Crystal record: Cd4AlGa3As4S4 (R3m)

This crystal was built from CdGaAsS (R3m; itself a constructed crystal) by replacing 25% of the Ga by Al in an ordered pattern.

How was it computed?
Our DFT code relaxed the cell in HSE06, with our DFT code's soft PAW datasets, plane waves to 420 eV, Gaussian smearing of 0.02 eV. A copy was also relaxed with r2SCAN (our DFT code) and the machine-learned potential SevenNet-0.

Computing times, on virtual CPUs of a shared AMD EPYC server
Method | k-points | One run
HSE06 (our DFT code) | 4×4×4 | 3 min on 6 CPUs
r2SCAN (our DFT code) | 4×4×4 | 2.2 min on 1 CPU
r2SCAN+rVV10 (our DFT code) | 4×4×4 | 2.5 min on 8 CPUs
TASK (VASP) | 4×4×4 | not given
B1WC (VASP) | 2×2×2 | not given
SevenNet-0 | n/a | under 1 s on 1 CPU
One run is the wall time to compute the 16-atom cell from scratch, at fixed geometry with those k-points, plus any analysis of its bands, orbitals and charges, which differs between methods. Semilocal runs correct the energies, forces and stresses of B1WC (VASP) for a coarse k-mesh, and a single run's time leaves them out.

The formation energy's elemental references include the S8 molecule.

Where are the atoms?
{"space_group": "R3m (No. 160, hexagonal axes)", "abc_angstrom": [8.124, 8.124, 20.19], "angles": [90, 90, 120], "sites": [["S", "3a", 0, 0, 0.3832], ["S", "9b", 0.3331, 0.1666, 0.0503], ["Al", "3a", 0, 0, 0.4963], ["Ga", "9b", 0.3327, 0.1663, 0.1661], ["As", "9b", 0.1676, 0.3353, 0.2032], ["As", "3a", 0, 0, 0.8703], ["Cd", "9b", 0.1677, 0.3354, 0.3327], ["Cd", "3a", 0, 0, 0.9998]]}

What does the calculation predict?
Property | Method and value
Band gap (eV) | HSE06 gives 1.54, r2SCAN gives 1.20
Formation energy (eV/atom) | HSE06 gives −0.644, r2SCAN gives −0.664, SevenNet-0 gives −0.512
Volume per atom (Å³) | HSE06 gives 24.04, r2SCAN gives 23.90, SevenNet-0 gives 24.72
Bulk modulus (GPa) | SevenNet-0 gives 52

In HSE06 the gap is direct in this ordered cell. Local-orbital PBEsol in the program CP2K disagrees on the band gap, giving 0.56 eV. PBEsol in our DFT code disagrees on the band gap, giving 0.69 eV.

What is known of its stability?
At 0 K, PBEsol in our DFT code finds no imaginary vibration at the zone centre.